Relaxed structures from a DFT study of an adlayer of acac on Ru/Si-terminated CsCl-type RuSi(110)

They can include metastable forms and reference structures, such as a clean host or a free molecule. Learned potentials proposed many of the starting structures, and made any amorphous part.

A slab (C35H49O14Ru56Si56), relaxed in rev-vdW-DF2 with the first 56 atoms held:
210
Lattice="14.3579 0 0 -4.786 11.8446 0 0 0 27.5" pbc="T T F"
Si 3.59 0 6
Si 10.768 0 6
Ru 1.196 0.846 6
Ru 8.375 0.846 6
Si 5.982 1.692 6
Si 13.161 1.692 6
Ru 3.59 2.538 6
Ru 10.768 2.538 6
Si 1.196 3.384 6
Si 8.375 3.384 6
Ru -1.196 4.23 6
Ru 5.982 4.23 6
Si 3.59 5.076 6
Si 10.768 5.076 6
Ru 1.196 5.922 6
Ru 8.375 5.922 6
Si -1.196 6.768 6
Si 5.982 6.768 6
Ru 3.59 7.614 6
Ru 10.768 7.614 6
Si 1.197 8.46 6
Si 8.375 8.46 6
Ru -1.196 9.306 6
Ru 5.982 9.306 6
Si -3.59 10.152 6
Si 3.59 10.152 6
Ru 1.197 10.999 6
Ru 8.375 10.999 6
Si 0 0 8.072
Si 7.179 0 8.072
Ru 4.786 0.846 8.072
Ru 11.965 0.846 8.072
Si 2.393 1.692 8.072
Si 9.572 1.692 8.072
Ru 0 2.538 8.072
Ru 7.179 2.538 8.072
Si 4.786 3.384 8.072
Si 11.965 3.384 8.072
Ru 2.393 4.23 8.072
Ru 9.572 4.23 8.072
Si 0 5.076 8.072
Si 7.179 5.076 8.072
Ru -2.393 5.922 8.072
Ru 4.786 5.922 8.072
Si 2.393 6.768 8.072
Si 9.572 6.768 8.072
Ru 0 7.614 8.072
Ru 7.179 7.614 8.072
Si -2.393 8.46 8.072
Si 4.786 8.46 8.072
Ru 2.393 9.306 8.072
Ru 9.572 9.306 8.072
Si 0 10.152 8.072
Si 7.179 10.152 8.072
Ru -2.393 10.999 8.072
Ru 4.786 10.999 8.072
Ru 3.572 7.608 10.023
Ru 8.399 10.989 10.045
Ru 1.271 0.829 10.059
Ru 8.364 0.853 10.082
Ru 3.604 2.564 10.097
Ru 10.755 2.573 10.067
Ru 6.006 4.213 10.113
Ru 1.178 5.896 10.056
Ru 10.768 7.606 10.098
Ru -1.205 9.286 10.066
Ru 6.032 9.289 10.053
Ru 1.173 11.019 10.079
Si 5.981 11.829 10.134
Si 5.977 1.685 10.226
Si 13.182 1.652 10.166
Si 1.188 3.392 10.18
Si 8.376 3.376 10.169
Ru -1.238 4.276 10.18
Si 3.593 5.114 10.185
Si 10.736 5.103 10.236
Ru 8.348 5.984 10.189
Si -1.195 6.753 10.219
Si 5.955 6.834 10.209
Si 1.207 8.451 10.181
Si 8.375 8.482 10.238
Si 3.597 10.12 10.185
Si -3.58 10.183 10.22
Si -1.176 11.817 10.219
Ru 11.911 0.85 12.077
Si 2.374 1.735 12.133
Ru 0.012 2.43 12.095
Si 7.116 5.082 12.125
Ru 4.801 5.998 12.128
Si -2.373 8.475 12.079
Ru 2.411 9.29 12.112
Ru 4.792 10.946 12.09
Ru 4.726 0.884 12.24
Si 9.588 1.602 12.177
Ru 7.216 2.513 12.193
Si 11.93 3.346 12.15
Ru 9.542 4.156 12.173
Ru 2.421 4.273 12.194
Ru 0.033 7.578 12.159
Ru 9.57 9.383 12.172
Si 7.148 10.234 12.207
Ru -2.28 10.921 12.224
Ru 11.904 5.996 12.307
Si 4.774 3.408 12.398
Si 0.078 5.038 12.422
Ru 7.13 7.794 12.407
Si 2.389 11.827 12.443
Si 9.546 6.717 12.538
Si 0.108 10.188 12.523
Si 2.465 6.806 12.568
Si 14.145 -0.001 12.782
Si 4.671 8.492 13.021
H 6.909 2.515 14.068
O -0.338 4.932 14.13
O 9.106 6.574 14.222
O 2.754 11.717 14.23
O 4.893 3.735 14.287
O 9.341 4.027 14.327
C -1.697 5.168 14.299
C 7.783 6.992 14.343
O -0.197 7.74 14.287
O 9.892 9.189 14.275
O -2.409 11.349 14.312
C 2.527 4.291 14.395
C -2.226 6.521 14.434
O 2.283 6.675 14.416
O 0.391 10.205 14.361
C 4.517 0.669 14.454
C 7.904 2.175 14.526
C 7.627 8.437 14.468
O 9.103 11.714 14.514
H -0.315 2.562 14.635
H 1.881 3.494 14.808
H 6.974 5.043 14.847
O 4.674 8.499 14.796
C 8.073 0.854 14.917
H 12.013 3.142 14.884
C -1.289 7.534 14.865
C 3.164 0.233 14.974
H 4.852 1.538 15.038
C 3.884 4.04 14.992
C 2.043 5.572 15.001
H 11.171 6.555 14.952
H 6.737 8.769 14.994
C 8.891 8.986 14.983
C 0.405 11.316 15.001
C 8.751 3.222 15.076
C 6.946 6.079 15.205
H 5.901 6.412 15.206
H 1.08 1.738 15.298
C 12.052 4.177 15.26
C 13.609 0.697 15.513
C 0.03 1.96 15.503
H 11.046 4.493 15.53
H 10.075 0.679 15.629
H 2.195 8.558 15.61
H -2.136 9.232 15.767
C 9.054 0.401 15.95
H 4.226 11.154 16.015
C -1.599 8.324 16.102
C 4.257 8.646 16.057
H 7.295 11.244 16.05
H -1.669 4.194 16.162
H 7.336 6.093 16.242
C 12.612 0.299 16.373
C 2.786 0.514 16.412
H -0.067 2.564 16.409
C 1.414 5.652 16.354
H 0.667 6.452 16.389
C 2.932 8.693 16.403
H 1.963 10.843 16.357
C 0.968 11.302 16.381
C 4.162 4.151 16.464
C 9.068 9.029 16.475
H 1.772 0.15 16.613
H 2.842 1.591 16.634
C 8.942 3.405 16.565
H 0.973 4.689 16.642
H -0.67 8.609 16.612
H 5.073 3.589 16.714
H 4.336 5.209 16.737
H 6.2 8.055 16.745
H 9.907 9.685 16.737
H 5.817 0.47 16.802
H 9.043 4.479 16.773
H -2.261 7.775 16.785
H 9.307 8 16.804
H 8.89 0.825 16.948
H 9.87 2.913 16.9
H 8.161 9.347 17
H 0.364 10.663 17.046
H 3.475 0.017 17.11
H 8.107 2.988 17.143
H 3.318 3.8 17.073
H 2.175 5.934 17.102
C 5.381 8.708 17.06
H 5.777 9.736 17.153
C 12.166 0.781 17.662
C 2.348 8.83 17.732
H 12.615 2.893 17.899
O 1.159 8.508 17.906
H 5.064 8.388 18.055
O 11.21 0.213 18.222
H -0.422 1.821 18.413
C 12.841 1.933 18.388
H 3.833 10.203 18.623
C 3.078 9.46 18.911
H 12.454 1.965 19.413
H 3.576 8.688 19.519
H 2.316 9.926 19.549

A slab (C40H56O16Ru56Si56), relaxed in rev-vdW-DF2 with the first 56 atoms held:
224
Lattice="14.3579 0 0 -4.786 11.8446 0 0 0 27.5" pbc="T T F"
Si 3.59 0 6
Si 10.768 0 6
Ru 1.196 0.846 6
Ru 8.375 0.846 6
Si 5.982 1.692 6
Si 13.161 1.692 6
Ru 3.59 2.538 6
Ru 10.768 2.538 6
Si 1.196 3.384 6
Si 8.375 3.384 6
Ru -1.196 4.23 6
Ru 5.982 4.23 6
Si 3.59 5.076 6
Si 10.768 5.076 6
Ru 1.196 5.922 6
Ru 8.375 5.922 6
Si -1.196 6.768 6
Si 5.982 6.768 6
Ru 3.59 7.614 6
Ru 10.768 7.614 6
Si 1.197 8.46 6
Si 8.375 8.46 6
Ru -1.196 9.306 6
Ru 5.982 9.306 6
Si -3.59 10.152 6
Si 3.59 10.152 6
Ru 1.197 10.999 6
Ru 8.375 10.999 6
Si 0 0 8.072
Si 7.179 0 8.072
Ru 4.786 0.846 8.072
Ru 11.965 0.846 8.072
Si 2.393 1.692 8.072
Si 9.572 1.692 8.072
Ru 0 2.538 8.072
Ru 7.179 2.538 8.072
Si 4.786 3.384 8.072
Si 11.965 3.384 8.072
Ru 2.393 4.23 8.072
Ru 9.572 4.23 8.072
Si 0 5.076 8.072
Si 7.179 5.076 8.072
Ru -2.393 5.922 8.072
Ru 4.786 5.922 8.072
Si 2.393 6.768 8.072
Si 9.572 6.768 8.072
Ru 0 7.614 8.072
Ru 7.179 7.614 8.072
Si -2.393 8.46 8.072
Si 4.786 8.46 8.072
Ru 2.393 9.306 8.072
Ru 9.572 9.306 8.072
Si 0 10.152 8.072
Si 7.179 10.152 8.072
Ru -2.393 10.999 8.072
Ru 4.786 10.999 8.072
Ru 8.404 0.887 10.041
Ru 3.583 2.463 10.048
Ru 5.946 4.226 10.05
Ru 8.363 5.91 10.027
Ru 10.767 7.601 10.034
Ru -1.182 9.296 10.023
Ru 1.214 11.009 10.007
Ru 8.299 10.979 10.038
Ru 1.121 0.828 10.067
Ru 10.809 2.579 10.052
Ru 1.177 5.934 10.14
Si 8.384 8.436 10.13
Ru 5.909 9.295 10.083
Si -3.554 10.119 10.133
Si 10.728 0.024 10.164
Si 6.008 1.675 10.204
Si 13.172 1.714 10.203
Si 1.2 3.346 10.247
Si 8.388 3.398 10.17
Si 3.566 5.046 10.159
Si 10.76 5.099 10.202
Si -1.206 6.817 10.234
Si 6.017 6.767 10.181
Ru 3.513 7.636 10.2
Si 1.148 8.525 10.237
Si -1.141 11.813 10.175
Ru -1.191 4.282 10.271
Si 3.538 10.197 10.265
Ru 9.57 9.317 12.033
Ru 11.941 0.83 12.089
Ru 7.198 2.568 12.135
Ru 2.517 4.128 12.102
Ru 9.559 4.245 12.123
Ru 4.903 5.88 12.113
Ru 7.222 7.637 12.1
Si 7.154 10.154 12.124
Ru -2.394 11.015 12.066
Si 9.527 11.733 12.115
Ru 4.909 0.702 12.157
Ru 0.014 2.461 12.228
Ru 11.845 6.06 12.204
Ru -0.097 7.639 12.237
Ru 4.775 11.056 12.193
Si 2.617 1.741 12.281
Si 11.923 3.378 12.306
Si 0.167 5.105 12.317
Si 2.292 7.138 12.284
Ru 2.216 9.496 12.321
Si 4.819 8.653 12.447
Si 9.606 1.794 12.502
Si 4.901 3.371 12.456
Si 7.237 5.139 12.51
Si 9.524 6.792 12.533
Si -2.45 8.62 12.637
Si -0.193 10.102 12.61
Si 7.325 0.167 12.741
O 3.343 6.333 13.464
O 0.311 0.676 13.586
C 1.65 0.099 13.931
O 12.308 3.653 13.945
C -0.649 3.36 14.106
O 5.187 3.448 14.128
O 12.02 0.81 14.246
C 2.445 1.374 14.181
C 0.056 4.735 14.222
C 4.516 6.53 14.179
O 9.752 6.952 14.222
O 7.279 7.923 14.211
O 4.755 0.886 14.295
C 6.6 3.271 14.255
O 2.361 4.208 14.335
O 9.538 4.189 14.283
C 11.162 6.738 14.289
C 4.919 7.979 14.305
C 4.378 11.826 14.278
O 7.752 0.188 14.401
C 9.761 1.419 14.376
C 7.243 4.71 14.38
O -0.303 7.572 14.398
C -2.579 8.139 14.519
O -0.282 10.24 14.464
C 1.99 9.494 14.622
H 1.812 2.054 14.747
H -0.586 5.413 14.779
C 3.709 1.251 14.876
C 11.086 1.279 14.939
C 1.333 4.584 14.931
C 6.26 8.085 14.919
H 2.751 10.219 14.933
H 9.124 1.996 15.042
C 8.56 4.577 14.964
H 6.618 5.315 15.035
H 4.18 8.45 14.963
H 10.147 10.411 14.99
C -1.264 7.956 15.108
H -3.253 8.696 15.176
C 0.774 10.142 15.152
C -3.422 11.154 15.181
O 1.956 7.175 15.332
H 13.463 1.575 15.35
C -0.475 2.574 15.394
H 4.374 4.728 15.397
H 11.096 4.832 15.364
H 4.456 9.97 15.406
C 4.862 10.973 15.433
H 6.369 1.534 15.531
C 4.507 5.803 15.506
C 11.454 5.848 15.488
H 5.955 10.885 15.454
C 6.775 2.539 15.578
C 2.228 8.326 15.602
H -2.523 10.654 15.56
H 0.572 2.447 15.669
H -1.84 5.793 15.73
H 7.81 2.474 15.925
H -3.795 11.826 15.975
H 5.42 6.01 16.076
H 3.674 6.217 16.084
H -0.946 3.155 16.207
C 3.7 1.644 16.322
H 6.216 3.125 16.334
C 11.249 1.548 16.408
H 3.429 2.712 16.355
C 1.372 4.758 16.436
C 8.715 4.853 16.437
H 10.96 6.33 16.352
C 6.488 8.339 16.374
H 4.534 11.431 16.386
H 11.486 2.618 16.526
H 8.875 5.938 16.544
C 0.715 10.764 16.508
H 1.436 11.6 16.51
C -1.078 8.139 16.583
H 7.048 9.285 16.553
H 9.536 8.786 16.711
H -0.291 11.115 16.75
H 4.657 1.504 16.826
H 2.384 4.996 16.775
H 0.68 5.548 16.751
H 7.143 7.545 16.767
H 12.035 0.93 16.867
H 2.91 1.089 16.852
H 10.297 1.376 16.928
H 1.061 3.829 16.932
H 9.574 4.331 16.874
H -0.048 7.928 16.891
H -1.385 9.151 16.902
H 7.798 4.595 16.98
H 5.564 8.369 16.959
C 2.793 8.595 17.005
H -1.757 7.471 17.131
H 3.605 7.88 17.194
H 3.159 9.613 17.175
H 1.025 10.083 17.304
O 8.022 10.807 17.531
H 2.014 8.361 17.747
C 9.718 9.141 17.738
C 9.208 10.566 17.895
H -3.578 9.057 17.99
O -2.104 10.679 18.334
H 9.125 8.5 18.412
C -4.335 11.56 18.505
H -0.086 0.623 18.795
C -2.939 11.524 18.768
H 3.369 1.138 19.278
C 2.398 0.791 19.66
H 1.711 1.643 19.766
H 2.579 0.373 20.663

A slab (C40H56O16Ru56Si56), relaxed in rev-vdW-DF2 with the first 56 atoms held:
224
Lattice="14.3579 0 0 -4.786 11.8446 0 0 0 27.5" pbc="T T F"
Si 3.59 0 6
Si 10.768 0 6
Ru 1.196 0.846 6
Ru 8.375 0.846 6
Si 5.982 1.692 6
Si 13.161 1.692 6
Ru 3.59 2.538 6
Ru 10.768 2.538 6
Si 1.196 3.384 6
Si 8.375 3.384 6
Ru -1.196 4.23 6
Ru 5.982 4.23 6
Si 3.59 5.076 6
Si 10.768 5.076 6
Ru 1.196 5.922 6
Ru 8.375 5.922 6
Si -1.196 6.768 6
Si 5.982 6.768 6
Ru 3.59 7.614 6
Ru 10.768 7.614 6
Si 1.197 8.46 6
Si 8.375 8.46 6
Ru -1.196 9.306 6
Ru 5.982 9.306 6
Si -3.59 10.152 6
Si 3.59 10.152 6
Ru 1.197 10.999 6
Ru 8.375 10.999 6
Si 0 0 8.072
Si 7.179 0 8.072
Ru 4.786 0.846 8.072
Ru 11.965 0.846 8.072
Si 2.393 1.692 8.072
Si 9.572 1.692 8.072
Ru 0 2.538 8.072
Ru 7.179 2.538 8.072
Si 4.786 3.384 8.072
Si 11.965 3.384 8.072
Ru 2.393 4.23 8.072
Ru 9.572 4.23 8.072
Si 0 5.076 8.072
Si 7.179 5.076 8.072
Ru -2.393 5.922 8.072
Ru 4.786 5.922 8.072
Si 2.393 6.768 8.072
Si 9.572 6.768 8.072
Ru 0 7.614 8.072
Ru 7.179 7.614 8.072
Si -2.393 8.46 8.072
Si 4.786 8.46 8.072
Ru 2.393 9.306 8.072
Ru 9.572 9.306 8.072
Si 0 10.152 8.072
Si 7.179 10.152 8.072
Ru -2.393 10.999 8.072
Ru 4.786 10.999 8.072
Ru 3.557 2.512 10.023
Ru 10.748 2.527 10.009
Ru -1.181 4.237 10.034
Ru 8.336 5.901 10
Ru 10.782 7.621 9.972
Ru 8.352 0.849 10.093
Ru 1.153 0.87 10.128
Si 8.379 3.39 10.132
Ru 5.991 4.182 10.05
Si 3.6 5.061 10.144
Si 10.776 5.1 10.139
Ru 1.197 5.965 10.079
Si 6.004 6.784 10.133
Ru 3.607 7.606 10.071
Ru 5.999 9.322 10.097
Ru -1.167 9.354 10.053
Si 10.772 0.018 10.174
Si 5.978 1.68 10.183
Si 8.459 8.437 10.222
Si 1.153 8.467 10.245
Ru 8.39 11.004 10.234
Si -1.219 11.84 10.203
Si 13.175 1.78 10.275
Si 1.146 3.393 10.282
Si -1.24 6.781 10.286
Si -3.609 10.056 10.305
Si 3.608 10.1 10.26
Ru 1.295 10.911 10.303
Ru 9.567 4.281 12.035
Ru 4.759 0.932 12.127
Si 9.548 1.806 12.095
Si 4.809 3.368 12.126
Ru 2.541 4.165 12.084
Ru 4.831 5.873 12.074
Ru 11.826 5.919 12.144
Si 2.04 6.754 12.141
Ru 7.279 7.53 12.076
Ru 4.815 11.015 12.148
Ru 11.836 1.036 12.158
Si 2.363 1.688 12.162
Ru 7.18 2.602 12.159
Si 7.212 5.112 12.16
Ru -2.44 10.972 12.169
Ru -0.038 2.668 12.322
Ru -0.158 7.711 12.283
Si 4.957 8.401 12.322
Ru 2.561 9.057 12.298
Ru 9.63 9.097 12.288
Si 7.202 10.192 12.252
Si 7.28 0.109 12.393
Si -0.096 10.175 12.386
Si -0.003 0.071 12.477
Si 11.884 3.478 12.704
Si -0.455 5.106 13.026
Si 9.539 6.648 13.014
Si -2.609 8.175 13.125
O 2.329 5.78 13.558
C 3.666 6.298 13.853
O 7.454 10.275 13.913
H 12.268 0.873 14.021
O 0.311 10.57 14.002
C 5.31 0.131 14.053
C 8.831 9.919 14.148
C 3.311 7.806 14.185
O 5.51 8.463 14.154
C 6.852 0.251 14.309
O 7.272 2.592 14.33
O -2.493 10.959 14.279
O 4.914 11.085 14.317
C 11.226 1.075 14.436
O -0.16 2.353 14.444
O 11.529 3.41 14.442
C 9.515 11.301 14.37
O 0.356 8.022 14.458
H 4.202 4.431 14.738
O -0.397 5.2 14.695
O 9.588 6.205 14.709
H 7.011 6.517 14.674
H 2.414 7.762 14.801
H 3.405 0.795 14.857
H 7.108 4.757 14.93
O -2.642 8.062 14.886
C 4.487 8.268 14.884
H 2.382 11.266 14.949
C 7.153 1.518 14.972
C 11.038 2.329 15.001
H 2.337 3.143 14.997
C 4.172 5.492 15.021
C -3.518 11.154 14.982
C 5.709 11.773 14.996
H 13.653 0.027 15.055
C 4.46 0.792 15.119
H 4.767 1.839 15.245
H 7.989 8.302 15.24
H 5.176 5.791 15.307
C 7.319 5.739 15.39
C 8.77 9.057 15.382
C 0.261 8.669 15.54
H 2.245 9.563 15.505
C 0.439 2.378 15.595
H 9.716 8.559 15.564
C 8.76 5.857 15.691
H 1.661 6.084 15.682
C 1.773 2.714 15.831
H 9.307 3.23 15.8
H 3.519 5.592 15.902
C -0.301 5.385 16.011
H 4.56 0.269 16.092
C -2.15 8.287 16.086
C 10.161 2.637 16.159
C 1.469 9.296 16.22
H 6.746 5.782 16.322
H 8.493 9.66 16.271
H 12.114 4.67 16.358
C 4.644 8.312 16.367
C -0.882 8.718 16.36
H 6.433 10.432 16.434
C 5.909 11.399 16.442
C 7.192 1.564 16.474
H 12.868 2.435 16.489
H 4.356 3.44 16.532
C 1.013 5.862 16.528
C -3.33 11.181 16.455
H 5.707 8.303 16.64
H 9.797 1.761 16.693
C -0.501 2.042 16.74
H -2.348 10.772 16.71
C -1.35 5.076 16.83
H 4.127 7.465 16.839
H 4.179 9.225 16.764
H 1.147 10.198 16.76
H 1.429 0.367 16.854
H 7.933 0.846 16.856
H 13.766 0.954 16.88
H 6.223 1.224 16.867
H 7.391 2.574 16.855
H 10.704 3.278 16.864
H 11.317 0.275 16.983
C 9.256 5.652 16.953
H 1.88 8.596 16.964
H -4.132 10.639 16.974
H 4.952 11.255 16.965
C 2.414 2.555 17.118
H 10.317 5.825 17.104
H 10.29 7.913 17.107
H 1.463 5.085 17.163
H 0.869 6.729 17.18
C -3.011 8.076 17.308
C 3.74 3.236 17.413
H -0.703 9.013 17.396
H -0.145 2.45 17.69
H -2.616 7.203 17.846
H 3.545 4.2 17.913
O 1.932 1.863 18.042
H -2.9 8.931 17.987
H 4.303 2.62 18.126
O 7.366 4.699 18.058
C 8.455 5.294 18.114
C -1.254 5.122 18.286
H 11.138 4.182 18.603
O -0.404 5.77 18.91
H 12.544 3.24 19.136
C 12.128 4.259 19.072
H 9.96 6.216 19.435
C 8.985 5.716 19.475
H 8.25 6.406 19.918
H 12.031 4.65 20.092
H 9.044 4.844 20.143

A slab (C40H56O16Ru56Si56), relaxed in rev-vdW-DF2 with the first 56 atoms held:
224
Lattice="14.3579 0 0 -4.786 11.8446 0 0 0 27.5" pbc="T T F"
Si 3.59 0 6
Si 10.768 0 6
Ru 1.196 0.846 6
Ru 8.375 0.846 6
Si 5.982 1.692 6
Si 13.161 1.692 6
Ru 3.59 2.538 6
Ru 10.768 2.538 6
Si 1.196 3.384 6
Si 8.375 3.384 6
Ru -1.196 4.23 6
Ru 5.982 4.23 6
Si 3.59 5.076 6
Si 10.768 5.076 6
Ru 1.196 5.922 6
Ru 8.375 5.922 6
Si -1.196 6.768 6
Si 5.982 6.768 6
Ru 3.59 7.614 6
Ru 10.768 7.614 6
Si 1.197 8.46 6
Si 8.375 8.46 6
Ru -1.196 9.306 6
Ru 5.982 9.306 6
Si -3.59 10.152 6
Si 3.59 10.152 6
Ru 1.197 10.999 6
Ru 8.375 10.999 6
Si 0 0 8.072
Si 7.179 0 8.072
Ru 4.786 0.846 8.072
Ru 11.965 0.846 8.072
Si 2.393 1.692 8.072
Si 9.572 1.692 8.072
Ru 0 2.538 8.072
Ru 7.179 2.538 8.072
Si 4.786 3.384 8.072
Si 11.965 3.384 8.072
Ru 2.393 4.23 8.072
Ru 9.572 4.23 8.072
Si 0 5.076 8.072
Si 7.179 5.076 8.072
Ru -2.393 5.922 8.072
Ru 4.786 5.922 8.072
Si 2.393 6.768 8.072
Si 9.572 6.768 8.072
Ru 0 7.614 8.072
Ru 7.179 7.614 8.072
Si -2.393 8.46 8.072
Si 4.786 8.46 8.072
Ru 2.393 9.306 8.072
Ru 9.572 9.306 8.072
Si 0 10.152 8.072
Si 7.179 10.152 8.072
Ru -2.393 10.999 8.072
Ru 4.786 10.999 8.072
Ru 3.557 2.531 10.011
Ru 10.764 2.514 10.024
Ru -1.198 4.227 10.043
Ru 8.391 5.943 10.041
Ru 3.575 7.607 10.027
Ru 10.794 7.649 10.039
Ru 5.998 9.292 10.037
Ru -1.166 9.36 10.042
Ru 8.4 0.794 10.073
Ru 1.183 0.873 10.137
Si 8.369 3.384 10.136
Ru 6.001 4.257 10.079
Si 10.788 5.085 10.149
Ru 1.192 5.941 10.072
Ru 8.379 11.044 10.095
Si 3.616 0.029 10.223
Si 5.944 1.713 10.205
Si 3.598 5.038 10.181
Si -1.212 6.769 10.221
Si 5.954 6.786 10.161
Si 1.166 8.474 10.215
Si 8.374 8.478 10.192
Si 3.652 10.107 10.236
Si -3.576 10.155 10.2
Si 6.023 11.822 10.18
Si 13.196 1.754 10.257
Si 1.173 3.413 10.295
Ru 1.273 10.958 10.257
Ru 9.578 4.222 12.025
Si 9.605 1.742 12.062
Ru 7.249 2.449 12.097
Ru 11.928 5.892 12.135
Ru 4.688 5.985 12.138
Si 2.183 6.733 12.088
Ru 7.18 7.498 12.117
Ru 9.585 9.309 12.142
Ru -2.377 10.959 12.143
Ru 4.76 0.995 12.173
Ru 11.908 0.971 12.185
Si 2.432 1.73 12.165
Ru 2.563 4.167 12.153
Ru -0.115 7.685 12.195
Ru 2.534 9.137 12.213
Ru 4.926 10.953 12.171
Ru -0.015 2.651 12.312
Si 7.08 4.993 12.264
Si -0.026 10.17 12.338
Si 2.531 11.805 12.306
Si 9.536 6.818 12.405
Si 0.051 0.082 12.505
Si 4.997 8.475 12.549
Si 11.915 3.445 12.621
Si 4.943 3.478 12.647
Si -2.532 8.352 12.576
Si 7.262 10.062 12.562
Si -0.295 5.046 12.988
O 2.207 5.855 13.622
C 3.447 6.519 13.981
O 9.156 6.487 14.044
O 0.234 10.538 13.975
C 5.359 0.071 14.052
H 12.428 0.979 14.063
C 7.398 4.98 14.146
C 7.722 6.517 14.142
O -2.696 7.264 14.107
C 2.974 8.032 14.158
C 9.084 10.006 14.194
O 7.647 10.176 14.229
C 2.135 11.824 14.218
O -2.365 11.05 14.258
C 11.365 1.129 14.443
O 7.664 2.219 14.367
O 11.532 3.476 14.369
O -0.009 8.076 14.365
O 5.154 8.683 14.393
O 5.01 11.205 14.397
C 9.669 11.434 14.4
O -0.154 2.363 14.476
O 5.41 3.682 14.528
H 8.352 4.528 14.477
H 1.989 8.037 14.635
O -0.43 5.15 14.67
H 2.356 10.899 14.769
C 7.441 1.123 14.937
H 3.602 0.896 15.032
C 11.119 2.388 14.976
C 6.418 4.294 14.996
C 4.008 8.627 14.95
C -3.353 11.282 14.993
C 5.888 11.818 15.041
H 13.78 0.104 15.091
H 2.341 3.088 15.081
H 9.291 8.076 15.094
C 4.662 0.728 15.232
H 3.699 4.853 15.27
C 3.938 5.917 15.272
C 9.516 9.107 15.313
H 5.106 1.706 15.439
H 5.015 6.024 15.357
C -2.58 7.194 15.424
C 7.28 7.202 15.428
H 7.311 8.287 15.357
C -0.425 8.386 15.517
H 10.597 9.165 15.455
C 0.431 2.312 15.63
H 10.676 5.385 15.637
H 1.403 6.633 15.691
H 6.251 6.941 15.665
H 9.309 3.069 15.821
C 1.753 2.664 15.903
H 1.324 9.579 15.947
C -0.181 5.25 15.982
H 4.737 0.101 16.141
C -1.633 7.926 16.093
C 10.277 2.678 16.174
C 10.851 6.312 16.194
H 3.484 6.37 16.163
H 9.88 6.796 16.339
H 7.908 6.863 16.273
H 9.032 9.404 16.265
C 7.583 0.973 16.43
H 1.84 5.089 16.438
C 1.085 5.883 16.41
C 3.902 8.967 16.399
H 6.549 10.35 16.399
H 12.849 1.977 16.461
H 4.206 3.434 16.53
H 12.473 4.161 16.47
C 6.648 4.253 16.48
C 0.465 9.156 16.468
H 3.527 9.994 16.52
C -3.1 11.203 16.47
C 6.197 11.388 16.458
H 8.326 0.194 16.641
H -2.278 10.496 16.642
H 7.709 4.413 16.708
H 6.632 0.611 16.848
C -0.466 1.839 16.759
H 10.104 1.806 16.808
H 10.745 3.463 16.779
H 11.77 0.158 16.907
H 1.975 0.331 16.889
H 7.875 1.894 16.935
H 6.292 3.316 16.918
C -1.06 4.727 16.885
H 3.19 8.306 16.909
H 4.889 8.902 16.874
H -0.112 9.975 16.922
H -0.3 0.777 16.983
H 6.083 5.065 16.966
H -3.983 10.874 17.027
H 5.312 11.403 17.109
C 2.335 2.581 17.222
H 11.285 6.104 17.176
H -1.705 7.973 17.182
H 0.792 8.501 17.29
H 0.976 6.278 17.427
C 3.66 3.271 17.46
H -0.243 2.363 17.691
H 3.479 4.246 17.945
O 1.837 1.966 18.189
H 4.257 2.665 18.156
C -1.03 4.899 18.331
H 12.192 3.082 18.773
H 11.269 4.59 18.939
O -0.263 5.638 18.963
C 12.259 4.13 19.102
H 12.488 4.17 20.172
